Relaxed structures from a DFT study of Br on O's site in Ta2O5 (C2/c)

They can include metastable forms and reference structures, such as a clean host or a free molecule. Learned potentials proposed many of the starting structures, and made any amorphous part.

A periodic cell (BrO49Ta20, charge +1), relaxed in r2SCAN:
70
Lattice="6.4114 -7.3006 0.0282 -7.7548 -2.4335 5.341 -5.068 -7.3006 -5.3974" pbc="T T T"
Ta -1.047 -13.242 -4.135
Br -5.411 -7.384 -4.064
Ta -3.703 -10.885 -3.925
Ta -3.347 -5.942 -3.948
O -1.859 -14.898 -3.367
O -1.787 -10.072 -3.381
O 2.093 -11.939 -2.836
O -4.274 -9.506 -2.722
O -7.165 -9.93 -2.639
O -0.771 -12.424 -2.536
O -0.752 -7.571 -2.542
O -3.259 -11.828 -2.026
O 3.112 -9.411 -2.024
O -3.22 -6.95 -1.977
Ta -1.435 -10.855 -1.453
Ta -7.848 -8.488 -1.462
O -6.076 -12.657 -1.359
O 0.352 -10.218 -1.367
Ta -1.405 -6.105 -1.353
Ta -4.289 -13.345 -1.313
Ta 2.117 -10.948 -1.256
O -6.077 -7.783 -1.256
Ta 2.088 -6.092 -1.342
O 0.336 -5.331 -1.336
Ta -4.288 -8.434 -1.186
O -2.454 -14.244 -0.696
O -8.881 -11.844 -0.719
O -2.429 -9.361 -0.668
O 3.887 -6.949 -0.709
O -2.474 -4.563 -0.705
O -4.957 -14.871 -0.184
O -4.941 -10.005 -0.163
O 1.425 -7.564 -0.157
O -4.969 -5.142 -0.163
O 1.392 -2.608 -0.08
O -1.502 -2.25 0.029
O -7.839 -14.356 0.134
O -1.4 -11.851 0.119
O -7.832 -9.481 0.086
O -1.396 -7.032 0.219
O -10.298 -10.037 0.615
O -3.939 -12.529 0.651
O -3.924 -7.642 0.7
O 2.354 -5.176 0.679
O -3.976 -2.789 0.651
Ta -8.508 -10.964 1.218
Ta -8.443 -6.019 1.172
Ta -2.144 -3.674 1.236
O -6.753 -11.715 1.281
O -0.33 -9.27 1.34
Ta -2.093 -8.554 1.303
O -6.719 -6.812 1.327
Ta -4.982 -11.009 1.372
Ta 1.43 -8.527 1.412
Ta -4.958 -6.079 1.426
O -0.365 -4.365 1.354
O -3.161 -10.082 1.978
O -9.434 -7.626 1.971
O -3.122 -5.217 2.013
O -5.695 -9.486 2.454
O 0.733 -7.034 2.539
O -5.626 -4.606 2.537
O -8.531 -5.109 2.754
O -2.108 -7.585 2.864
O -4.621 -2.079 3.345
O -4.622 -6.969 3.361
Ta -2.816 -10.916 3.894
O -1.016 -10.24 3.911
Ta -2.778 -6.066 3.952
Ta -5.646 -3.595 4.083

A periodic cell (BrO49Ta20, charge +3), relaxed in r2SCAN:
70
Lattice="6.4114 -7.3006 0.0282 -7.7548 -2.4335 5.341 -5.068 -7.3006 -5.3974" pbc="T T T"
Br -5.256 -7.539 -4.427
Ta -1.087 -13.258 -4.165
Ta -3.733 -10.894 -3.906
Ta -3.234 -5.877 -3.904
O -1.821 -14.938 -3.403
O -1.778 -10.048 -3.4
O 2.04 -12.005 -2.831
O -4.272 -9.466 -2.759
O -0.768 -12.442 -2.568
O -7.189 -9.967 -2.621
O -0.729 -7.536 -2.517
O -3.263 -11.812 -2.034
O 3.071 -9.461 -2.04
O -3.221 -6.939 -2.031
O -6.035 -7.73 -1.556
Ta -1.441 -10.846 -1.513
Ta -7.835 -8.479 -1.475
O -6.064 -12.669 -1.361
O 0.341 -10.202 -1.384
Ta -4.27 -13.36 -1.308
Ta -1.382 -6.084 -1.313
Ta 2.069 -6.117 -1.341
O 0.342 -5.31 -1.299
Ta 2.041 -11.043 -1.22
Ta -4.279 -8.407 -1.209
O -2.419 -14.22 -0.685
O -8.895 -11.824 -0.732
O -2.431 -9.358 -0.676
O 3.867 -6.965 -0.701
O -2.502 -4.585 -0.693
O -4.928 -14.859 -0.16
O -4.995 -9.967 -0.217
O 1.404 -7.584 -0.148
O -5.018 -5.18 -0.144
O 1.385 -2.616 -0.074
O -1.577 -2.266 0.028
O -7.816 -14.402 0.125
O -1.358 -11.813 0.094
O -7.782 -9.451 0.084
O -1.396 -7.045 0.237
O -10.244 -10.004 0.644
O -3.911 -12.493 0.658
O -3.954 -7.636 0.682
O 2.353 -5.184 0.692
O -4.012 -2.823 0.651
Ta -8.402 -5.93 1.145
O -6.756 -11.727 1.246
Ta -5.014 -10.982 1.301
Ta -8.486 -10.922 1.253
Ta -2.095 -8.578 1.278
O -6.728 -6.817 1.32
O -0.386 -4.365 1.347
Ta -2.181 -3.701 1.261
Ta 1.421 -8.549 1.421
O -0.352 -9.304 1.458
Ta -4.968 -6.113 1.475
O -3.185 -10.073 1.973
O -9.386 -7.531 2.017
O -3.155 -5.237 2.04
O -5.702 -9.506 2.45
O 0.769 -7.034 2.541
O -5.666 -4.569 2.564
O -8.395 -4.977 2.753
O -2.122 -7.604 2.86
O -4.644 -6.976 3.371
O -4.615 -2.071 3.372
Ta -3.033 -11.035 3.84
Ta -2.733 -6.124 3.941
Ta -5.508 -3.662 4.145
O -1.156 -10.106 4.533

A periodic cell (BrO49Ta20, charge +2, atomic moments summing to 0.8 μB), relaxed in r2SCAN:
70
Lattice="6.4114 -7.3006 0.0282 -7.7548 -2.4335 5.341 -5.068 -7.3006 -5.3974" pbc="T T T"
Ta -1.082 -13.237 -4.143
Br -5.389 -7.47 -4.126
Ta -3.718 -10.89 -3.915
Ta -3.296 -5.914 -3.928
O -1.85 -14.912 -3.381
O -1.784 -10.068 -3.384
O 2.07 -11.969 -2.831
O -4.276 -9.488 -2.732
O -7.171 -9.944 -2.638
O -0.77 -12.437 -2.543
O -0.749 -7.562 -2.536
O -3.263 -11.821 -2.027
O 3.105 -9.427 -2.036
O -3.225 -6.949 -1.999
Ta -1.434 -10.851 -1.471
Ta -7.859 -8.493 -1.471
O -6.078 -12.662 -1.358
O 0.35 -10.212 -1.375
O -6.053 -7.76 -1.42
Ta -4.29 -13.349 -1.31
Ta 2.101 -10.966 -1.25
Ta -1.395 -6.102 -1.34
Ta 2.081 -6.098 -1.347
O 0.338 -5.327 -1.328
Ta -4.269 -8.437 -1.176
O -2.444 -14.237 -0.697
O -8.89 -11.837 -0.716
O -2.425 -9.36 -0.67
O 3.882 -6.958 -0.696
O -2.48 -4.571 -0.704
O -4.952 -14.873 -0.174
O -4.959 -9.987 -0.171
O 1.414 -7.571 -0.158
O -4.979 -5.146 -0.154
O 1.395 -2.613 -0.07
O -1.527 -2.258 0.028
O -7.83 -14.382 0.136
O -1.382 -11.837 0.112
O -7.81 -9.461 0.087
O -1.397 -7.039 0.225
O -3.93 -12.52 0.649
O -10.283 -10.027 0.628
O -3.987 -2.797 0.648
O -3.936 -7.636 0.697
O 2.342 -5.178 0.683
Ta -8.505 -10.953 1.226
Ta -8.425 -5.991 1.153
Ta -2.16 -3.691 1.245
O -6.754 -11.716 1.267
Ta -2.092 -8.557 1.307
O -6.717 -6.817 1.312
Ta -4.99 -11.008 1.361
O -0.338 -9.286 1.395
Ta 1.425 -8.533 1.408
Ta -4.961 -6.083 1.437
O -0.375 -4.368 1.352
O -3.163 -10.078 1.981
O -9.413 -7.598 1.982
O -3.141 -5.22 2.03
O -5.695 -9.492 2.451
O 0.747 -7.037 2.541
O -5.654 -4.588 2.551
O -8.494 -5.079 2.749
O -2.119 -7.583 2.867
O -4.632 -6.968 3.369
O -4.612 -2.078 3.356
Ta -2.864 -10.948 3.881
Ta -2.774 -6.075 3.959
O -1.047 -10.211 4.086
Ta -5.616 -3.608 4.104

A periodic cell (BrO49Ta20, charge +1), relaxed in r2SCAN:
70
Lattice="6.4114 -7.3006 0.0282 -7.7548 -2.4335 5.341 -5.068 -7.3006 -5.3974" pbc="T T T"
Ta -0.767 -13.414 -4.105
Ta -3.648 -11 -3.957
O -5.379 -6.761 -3.998
Ta -3.597 -6.061 -3.983
O -1.79 -14.972 -3.396
O -1.785 -10.064 -3.387
O 2.212 -11.753 -2.92
O -4.272 -9.46 -2.87
O -0.826 -12.403 -2.572
O -7.253 -10.059 -2.614
O -0.743 -7.542 -2.538
O -3.241 -6.946 -2.063
O -3.28 -11.797 -2.022
O 3.181 -9.24 -2.023
Ta -7.873 -8.54 -1.474
O -6.091 -7.942 -1.451
Ta -1.44 -10.876 -1.448
Ta 2.19 -10.716 -1.385
O 0.346 -10.164 -1.404
Ta -1.436 -6.039 -1.446
Ta -4.241 -13.371 -1.287
O -6.017 -12.627 -1.336
Ta -4.26 -8.484 -1.321
O 0.345 -5.364 -1.284
Ta 2.069 -6.184 -1.166
O -2.421 -14.242 -0.702
O -8.841 -11.827 -0.714
O -2.442 -9.342 -0.711
O -2.513 -4.491 -0.748
O 3.973 -6.946 -0.643
Br -5.321 -5.5 -0.553
O -4.934 -14.884 -0.214
O -4.932 -10.002 -0.232
O 1.431 -7.677 -0.158
O 1.448 -2.727 -0.137
O -7.818 -14.324 0.149
O -1.501 -11.846 0.139
O -7.855 -9.473 0.108
O -1.48 -6.991 0.139
O -1.475 -2.17 0.123
O -10.345 -10.071 0.636
O -4.007 -2.843 0.618
O -3.956 -12.498 0.674
O -3.97 -7.711 0.743
O 2.442 -5.247 0.718
Ta -8.5 -10.962 1.248
Ta -8.529 -6.055 1.233
Ta -2.157 -3.711 1.221
O -6.707 -11.627 1.332
O -0.339 -9.254 1.347
Ta -2.106 -8.499 1.267
O -0.36 -4.377 1.331
Ta -4.932 -10.896 1.352
Ta 1.426 -8.587 1.484
O -6.775 -6.841 1.461
Ta -4.974 -6.309 1.75
O -3.095 -10.052 1.988
O -9.515 -7.626 1.951
O -3.168 -5.265 1.992
O -5.612 -9.401 2.502
O 0.785 -7.024 2.525
O -5.627 -4.63 2.543
O -2.094 -7.542 2.846
O -8.523 -5.101 2.807
O -4.64 -2.109 3.334
O -4.605 -7.003 3.502
Ta -2.715 -10.886 3.96
Ta -2.688 -6.044 4.002
O -0.955 -10.189 4.068
Ta -5.62 -3.666 4.136

A periodic cell (BrO49Ta20, charge -1), relaxed in r2SCAN:
70
Lattice="6.4114 -7.3006 0.0282 -7.7548 -2.4335 5.341 -5.068 -7.3006 -5.3974" pbc="T T T"
Ta -0.746 -13.348 -4.16
Ta -3.655 -10.995 -3.952
O -5.395 -6.797 -4.005
Ta -3.624 -6.069 -3.967
O -1.801 -14.949 -3.404
O -1.795 -10.051 -3.395
O 2.16 -11.774 -2.898
O -4.291 -9.454 -2.862
O -0.83 -12.399 -2.569
O -7.253 -10.035 -2.606
O -0.749 -7.529 -2.546
O -3.292 -11.785 -2.014
O 3.161 -9.265 -2.024
O -3.271 -6.942 -2.048
Ta -1.456 -10.895 -1.452
Ta -7.89 -8.521 -1.497
Ta -1.45 -6.021 -1.46
Ta 2.16 -10.73 -1.362
O 0.33 -10.153 -1.403
O -6.103 -7.925 -1.439
Ta -4.282 -13.354 -1.257
O -6.027 -12.636 -1.332
Ta -4.281 -8.489 -1.304
O 0.305 -5.315 -1.26
Ta 2.058 -6.088 -1.219
O -2.525 -4.487 -0.754
O -2.428 -14.238 -0.701
O -8.853 -11.8 -0.715
O -2.453 -9.339 -0.721
O 3.963 -6.948 -0.653
Br -5.342 -5.486 -0.477
O -4.945 -14.893 -0.199
O -4.952 -10.005 -0.237
O 1.421 -7.614 -0.161
O 1.435 -2.707 -0.122
O -7.798 -14.311 0.146
O -1.526 -11.824 0.143
O -7.877 -9.458 0.099
O -1.5 -6.997 0.123
O -1.478 -2.174 0.111
O -10.368 -10.071 0.645
O -4.015 -2.816 0.615
O -3.988 -12.504 0.677
O -3.977 -7.735 0.748
O 2.415 -5.237 0.748
Ta -8.514 -10.948 1.234
Ta -2.082 -8.515 1.247
Ta -8.527 -6.076 1.228
Ta -2.162 -3.705 1.224
O -6.732 -11.632 1.314
O -0.328 -9.243 1.34
O -0.369 -4.372 1.335
Ta -4.954 -10.899 1.362
Ta 1.45 -8.513 1.452
O -6.833 -6.85 1.475
Ta -4.963 -6.389 1.814
O -3.101 -10.057 1.974
O -9.563 -7.642 1.961
O -3.153 -5.236 1.95
O -5.611 -9.435 2.491
O 0.765 -7.02 2.545
O -5.635 -4.675 2.585
O -2.103 -7.537 2.817
O -8.537 -5.089 2.798
O -4.652 -2.107 3.336
O -4.541 -7.001 3.675
Ta -2.744 -10.888 3.947
Ta -2.761 -6.016 3.921
O -0.977 -10.183 4.052
Ta -5.641 -3.65 4.119

A periodic cell (BrO49Ta20, atomic moments summing to 0.8 μB), relaxed in r2SCAN:
70
Lattice="6.4114 -7.3006 0.0282 -7.7548 -2.4335 5.341 -5.068 -7.3006 -5.3974" pbc="T T T"
Ta -0.761 -13.402 -4.128
Ta -3.646 -11 -3.96
O -5.386 -6.784 -4.001
Ta -3.608 -6.069 -3.979
O -1.788 -14.966 -3.401
O -1.788 -10.062 -3.395
O 2.188 -11.768 -2.917
O -4.277 -9.462 -2.87
O -0.828 -12.404 -2.581
O -7.249 -10.055 -2.613
O -0.74 -7.541 -2.543
O -3.254 -6.95 -2.06
O -3.284 -11.798 -2.024
O 3.173 -9.258 -2.028
Ta -1.444 -10.889 -1.45
Ta -7.876 -8.54 -1.488
O -6.094 -7.943 -1.451
Ta -1.438 -6.035 -1.458
Ta 2.176 -10.731 -1.378
O 0.342 -10.159 -1.411
Ta -4.252 -13.371 -1.28
O -6.015 -12.634 -1.338
Ta -4.266 -8.49 -1.315
O 0.33 -5.341 -1.277
Ta 2.075 -6.129 -1.204
O -2.518 -4.497 -0.753
O -2.426 -14.247 -0.709
O -8.84 -11.823 -0.715
O -2.443 -9.343 -0.723
O 3.977 -6.949 -0.649
Br -5.339 -5.496 -0.536
O -4.937 -14.894 -0.212
O -4.937 -10.007 -0.237
O 1.444 -7.638 -0.158
O 1.445 -2.724 -0.134
O -1.516 -11.837 0.135
O -7.864 -9.472 0.101
O -1.481 -6.998 0.127
O -1.481 -2.182 0.114
O -7.795 -14.322 0.151
O -10.351 -10.078 0.635
O -4.011 -2.838 0.613
O -3.975 -12.507 0.67
O -3.96 -7.731 0.74
O 2.441 -5.242 0.725
Ta -8.505 -10.961 1.24
Ta -8.527 -6.074 1.226
Ta -2.16 -3.725 1.224
O -6.714 -11.632 1.316
O -0.331 -9.254 1.332
Ta -2.095 -8.505 1.257
O -0.359 -4.379 1.331
Ta -4.937 -10.904 1.351
Ta 1.436 -8.563 1.458
O -6.817 -6.857 1.457
Ta -4.983 -6.354 1.76
O -3.094 -10.057 1.981
O -9.543 -7.644 1.953
O -3.14 -5.259 1.992
O -5.608 -9.421 2.493
O 0.781 -7.028 2.529
O -5.628 -4.661 2.563
O -2.08 -7.546 2.835
O -8.527 -5.097 2.799
O -4.641 -2.112 3.325
O -4.544 -7.006 3.575
Ta -2.721 -10.895 3.951
Ta -2.709 -6.044 3.98
O -0.959 -10.193 4.06
Ta -5.624 -3.665 4.123

A periodic cell (BrO49Ta20, charge +3), relaxed in r2SCAN:
70
Lattice="6.4114 -7.3006 0.0282 -7.7548 -2.4335 5.341 -5.068 -7.3006 -5.3974" pbc="T T T"
Ta -0.787 -13.415 -4.143
O -5.407 -6.806 -4.06
Ta -3.719 -11.037 -4.001
Ta -3.657 -6.1 -3.97
O -1.801 -14.975 -3.393
O -1.748 -10.044 -3.432
O -4.252 -9.487 -2.898
O 2.153 -11.831 -2.834
O -0.809 -12.395 -2.607
O -7.233 -10.059 -2.604
O -0.805 -7.551 -2.525
O 3.183 -9.276 -2.062
O -3.237 -11.783 -2.036
O -3.325 -6.921 -2.019
Ta -1.454 -10.753 -1.67
Ta -7.853 -8.518 -1.521
O -6.067 -7.894 -1.486
Ta 2.197 -10.694 -1.374
O 0.336 -10.139 -1.442
Ta -1.461 -6.073 -1.411
Ta -4.207 -13.359 -1.278
O -5.979 -12.605 -1.302
Ta -4.28 -8.524 -1.336
O 0.31 -5.381 -1.267
Ta 2.033 -6.223 -1.147
O -2.374 -14.218 -0.694
O -8.828 -11.799 -0.7
O -2.445 -9.404 -0.666
O -2.662 -4.577 -0.696
O 3.947 -6.97 -0.65
Br -5.733 -5.395 -0.468
O -4.968 -9.988 -0.234
O 1.401 -7.711 -0.154
O -4.899 -14.808 -0.133
O 1.444 -2.738 -0.149
O -0.94 -11.99 0.026
O -7.82 -9.404 0.117
O -1.511 -2.229 0.077
O -7.812 -14.322 0.152
O -1.471 -7.016 0.164
O -3.751 -12.39 0.624
O -10.348 -10.055 0.641
O -4.049 -2.859 0.631
O -4.008 -7.607 0.663
O 2.42 -5.268 0.715
Ta -8.456 -10.872 1.188
Ta -2.199 -3.711 1.228
O -6.693 -11.62 1.323
Ta -2.103 -8.491 1.291
Ta -8.55 -6.163 1.278
O -0.406 -4.416 1.301
Ta -4.925 -10.874 1.356
O -0.366 -9.258 1.395
Ta 1.404 -8.592 1.51
O -6.762 -6.867 1.514
Ta -4.955 -6.352 1.851
O -3.114 -10.024 2.006
O -9.525 -7.62 2.003
O -3.192 -5.265 2.026
O -5.616 -9.397 2.492
O 0.785 -7.018 2.544
O -5.633 -4.627 2.535
O -8.494 -5.062 2.749
O -2.122 -7.517 2.856
O -4.627 -2.102 3.351
O -4.626 -7.014 3.564
Ta -2.701 -10.886 3.95
Ta -2.65 -6.013 4.029
O -0.954 -10.185 4.089
Ta -5.618 -3.673 4.13

A periodic cell (BrO49Ta20, charge +2, atomic moments summing to 0.8 μB), relaxed in r2SCAN:
70
Lattice="6.4114 -7.3006 0.0282 -7.7548 -2.4335 5.341 -5.068 -7.3006 -5.3974" pbc="T T T"
Ta -0.775 -13.423 -4.119
Ta -3.666 -11.017 -3.974
O -5.39 -6.779 -4.022
Ta -3.62 -6.072 -3.983
O -1.797 -14.976 -3.393
O -1.778 -10.065 -3.396
O 2.196 -11.771 -2.889
O -4.271 -9.468 -2.896
O -0.815 -12.396 -2.594
O -7.242 -10.06 -2.606
O -0.796 -7.55 -2.526
O -3.263 -11.792 -2.028
O 3.185 -9.238 -2.041
O -3.312 -6.913 -2.021
Ta -1.43 -10.841 -1.514
Ta -7.87 -8.54 -1.479
O -6.085 -7.925 -1.458
Ta 2.207 -10.692 -1.384
O 0.351 -10.149 -1.418
Ta -1.445 -6.049 -1.435
Ta -4.224 -13.363 -1.289
O -6 -12.615 -1.317
Ta -4.273 -8.516 -1.336
O 0.329 -5.368 -1.278
Ta 2.051 -6.206 -1.152
O -2.414 -14.245 -0.699
O -8.838 -11.82 -0.704
O -2.449 -9.369 -0.697
O -2.584 -4.524 -0.727
O 3.961 -6.955 -0.648
Br -5.471 -5.466 -0.548
O -4.93 -14.846 -0.181
O -4.954 -9.998 -0.236
O 1.415 -7.695 -0.157
O 1.45 -2.736 -0.145
O -7.813 -14.328 0.15
O -1.325 -11.909 0.09
O -7.848 -9.459 0.118
O -1.48 -6.996 0.146
O -1.49 -2.193 0.102
O -10.353 -10.064 0.642
O -4.024 -2.848 0.622
O -3.868 -12.446 0.656
O -3.993 -7.656 0.7
O 2.434 -5.261 0.716
Ta -8.497 -10.947 1.234
Ta -2.168 -3.708 1.228
O -6.705 -11.622 1.34
Ta -2.103 -8.491 1.271
Ta -8.532 -6.096 1.251
O -0.374 -4.39 1.319
Ta -4.936 -10.88 1.355
O -0.352 -9.252 1.364
Ta 1.419 -8.59 1.499
O -6.761 -6.845 1.475
Ta -4.959 -6.333 1.812
O -3.103 -10.035 1.989
O -9.52 -7.626 1.969
O -3.183 -5.261 2.003
O -5.616 -9.391 2.495
O 0.781 -7.023 2.531
O -5.634 -4.625 2.534
O -2.112 -7.527 2.843
O -8.515 -5.087 2.787
O -4.635 -2.111 3.341
O -4.616 -7.008 3.538
Ta -2.705 -10.88 3.956
Ta -2.668 -6.033 4.019
O -0.952 -10.183 4.076
Ta -5.621 -3.674 4.134

A periodic cell (BrO49Ta20, charge +1), relaxed in r2SCAN:
70
Lattice="6.4114 -7.3006 0.0282 -7.7548 -2.4335 5.341 -5.068 -7.3006 -5.3974" pbc="T T T"
Ta -0.74 -13.383 -4.116
O -5.355 -6.71 -4.138
Ta -3.618 -10.981 -4.013
O -1.748 -14.93 -3.392
O -1.828 -10.008 -3.356
O 2.156 -11.739 -2.925
O -4.404 -9.599 -2.816
O -7.194 -10.018 -2.566
O -0.717 -12.399 -2.549
O -0.754 -7.462 -2.531
O -3.229 -11.802 -2.051
O 3.149 -9.396 -1.893
Br -3.534 -6.865 -1.858
Ta -7.897 -8.493 -1.481
Ta -4.279 -13.298 -1.381
O -6.062 -12.61 -1.442
Ta -1.402 -10.916 -1.448
O 0.359 -10.202 -1.296
O -6.108 -7.914 -1.279
Ta 2.24 -6.108 -1.267
Ta -1.204 -5.944 -1.349
O 0.518 -5.23 -1.303
Ta 2.109 -10.984 -1.218
Ta -4.523 -8.994 -1.096
O -2.485 -14.245 -0.711
O -8.862 -11.792 -0.716
O -2.552 -9.463 -0.653
O 4.012 -6.94 -0.676
O -2.392 -4.474 -0.713
O -5.055 -14.853 -0.439
O 1.469 -7.57 -0.182
O -5.189 -10.38 -0.113
O -4.958 -5.145 -0.143
O 1.453 -2.656 -0.135
O -7.842 -14.29 0.093
O -1.446 -11.899 0.113
O -7.887 -9.465 0.104
O -1.412 -7.024 0.131
O -1.404 -2.137 0.164
O -10.381 -9.982 0.612
O -3.973 -12.58 0.676
O -4.034 -7.782 0.727
O 2.512 -5.202 0.693
O -3.938 -2.777 0.661
Ta -11.366 -8.354 1.143
Ta -8.51 -6.091 1.205
Ta -8.56 -10.899 1.251
O -0.339 -9.224 1.316
Ta -2.146 -8.553 1.26
O -6.743 -6.82 1.307
O -0.326 -4.398 1.281
Ta -2.101 -3.657 1.252
Ta 1.429 -8.531 1.398
Ta -4.965 -6.159 1.43
O -6.827 -11.714 1.456
Ta -5.022 -11.174 1.608
O -9.527 -7.628 1.946
O -3.136 -10.122 2.005
O -3.126 -5.217 1.957
O -5.616 -9.49 2.498
O 0.82 -6.966 2.454
O -5.64 -4.625 2.517
O -2.117 -7.559 2.802
O -8.513 -5.141 2.793
O -4.581 -6.947 3.339
O -4.636 -2.07 3.306
Ta -2.7 -10.936 3.948
Ta -2.76 -6.031 3.926
O -0.963 -10.199 4.011
Ta -5.602 -3.636 4.058

A periodic cell (BrO49Ta20, charge +3), relaxed in r2SCAN:
70
Lattice="6.4114 -7.3006 0.0282 -7.7548 -2.4335 5.341 -5.068 -7.3006 -5.3974" pbc="T T T"
Ta -0.732 -13.395 -4.1
O -5.342 -6.695 -4.082
Ta -3.596 -10.959 -4.028
O -1.745 -14.951 -3.393
O -1.804 -10.047 -3.376
O 2.18 -11.715 -2.924
O -4.321 -9.465 -2.869
O -0.746 -12.421 -2.524
O -7.189 -10.021 -2.545
O -1.033 -7.492 -2.484
O -3.263 -11.765 -2.046
O 3.155 -9.343 -1.921
Br -3.75 -6.642 -1.595
Ta -1.407 -10.926 -1.455
Ta -7.886 -8.492 -1.461
Ta -4.253 -13.298 -1.386
O -6.049 -12.618 -1.426
Ta 2.192 -10.85 -1.269
O -6.093 -7.929 -1.259
Ta -1.19 -5.913 -1.34
O 0.532 -5.252 -1.308
O 0.382 -10.291 -1.229
Ta 2.228 -6.19 -1.206
Ta -4.514 -9.035 -1.105
O -2.494 -14.241 -0.708
O -8.863 -11.786 -0.705
O -2.554 -9.405 -0.687
O 4.029 -6.929 -0.671
O -2.375 -4.441 -0.729
O -4.719 -5.558 -0.527
O -5.075 -14.858 -0.447
O -5.235 -10.438 -0.203
O 1.47 -7.642 -0.191
O 1.461 -2.688 -0.193
O -7.845 -14.289 0.108
O -1.492 -11.873 0.125
O -7.907 -9.444 0.142
O -1.431 -6.991 0.152
O -1.446 -2.121 0.159
O -10.422 -9.983 0.627
O -3.983 -12.574 0.688
O 2.501 -5.21 0.691
O -3.987 -2.873 0.656
O -4.057 -7.832 0.751
Ta -11.361 -8.327 1.124
Ta -8.528 -6.074 1.212
Ta -8.591 -10.895 1.252
O -0.337 -9.23 1.332
Ta -2.129 -8.533 1.259
O -6.714 -6.745 1.264
O -0.311 -4.362 1.305
Ta -2.086 -3.642 1.267
Ta 1.426 -8.559 1.445
O -6.84 -11.635 1.536
Ta -5.014 -11.104 1.558
Ta -4.929 -6.24 1.578
O -3.133 -5.231 1.934
O -3.137 -10.121 1.994
O -9.539 -7.633 1.971
O 0.822 -6.975 2.45
O -5.607 -4.569 2.409
O -5.608 -9.454 2.487
O -2.14 -7.558 2.815
O -8.511 -5.143 2.809
O -4.614 -6.951 3.336
O -4.624 -2.078 3.314
Ta -2.659 -10.911 3.943
O -0.935 -10.186 4.014
Ta -2.72 -6.03 3.95
Ta -5.59 -3.663 4.033

A periodic cell (BrO49Ta20, charge +2, atomic moments summing to 0.9 μB), relaxed in r2SCAN:
70
Lattice="6.4114 -7.3006 0.0282 -7.7548 -2.4335 5.341 -5.068 -7.3006 -5.3974" pbc="T T T"
Ta -0.734 -13.383 -4.112
O -5.348 -6.706 -4.127
Ta -3.608 -10.967 -4.016
O -1.747 -14.933 -3.388
O -1.822 -10.017 -3.362
O 2.162 -11.798 -2.886
O -4.371 -9.541 -2.818
O -0.727 -12.402 -2.538
O -7.187 -10.011 -2.548
O -0.883 -7.472 -2.516
O -3.243 -11.781 -2.048
O 3.144 -9.404 -1.9
Br -3.574 -6.818 -1.826
Ta -1.407 -10.919 -1.455
Ta -7.896 -8.484 -1.476
Ta -4.28 -13.286 -1.386
O -6.067 -12.609 -1.441
O 0.364 -10.22 -1.28
O -6.104 -7.897 -1.268
Ta 2.25 -6.119 -1.252
Ta -1.189 -5.912 -1.337
O 0.531 -5.227 -1.296
Ta 2.119 -10.961 -1.197
Ta -4.546 -9.016 -1.07
O -2.493 -14.237 -0.711
O -8.866 -11.787 -0.707
O -2.565 -9.431 -0.675
O 4.019 -6.938 -0.671
O -2.382 -4.467 -0.706
O -5.068 -14.854 -0.464
O 1.477 -7.584 -0.184
O -4.907 -5.242 -0.208
O 1.454 -2.661 -0.152
O -5.225 -10.414 -0.135
O -7.843 -14.287 0.101
O -1.473 -11.878 0.121
O -7.894 -9.453 0.12
O -1.425 -7.007 0.133
O -1.424 -2.134 0.168
O -10.396 -9.987 0.609
O -3.994 -12.586 0.684
O -4.048 -7.802 0.724
O 2.51 -5.197 0.696
O -3.956 -2.807 0.664
Ta -11.357 -8.354 1.106
Ta -8.561 -10.906 1.236
Ta -8.52 -6.086 1.204
O -0.34 -9.22 1.315
Ta -2.141 -8.545 1.26
O -6.748 -6.81 1.308
O -0.319 -4.378 1.302
Ta -2.097 -3.654 1.274
Ta 1.425 -8.524 1.411
O -6.834 -11.697 1.497
Ta -4.965 -6.182 1.452
Ta -5.016 -11.155 1.61
O -9.535 -7.628 1.947
O -3.145 -10.121 1.999
O -3.128 -5.218 1.96
O 0.819 -6.958 2.448
O -5.623 -9.481 2.499
O -5.634 -4.612 2.478
O -2.121 -7.56 2.804
O -8.519 -5.144 2.797
O -4.584 -6.947 3.336
O -4.634 -2.069 3.31
Ta -2.757 -6.033 3.93
Ta -2.694 -10.938 3.951
O -0.96 -10.199 4.009
Ta -5.605 -3.644 4.042
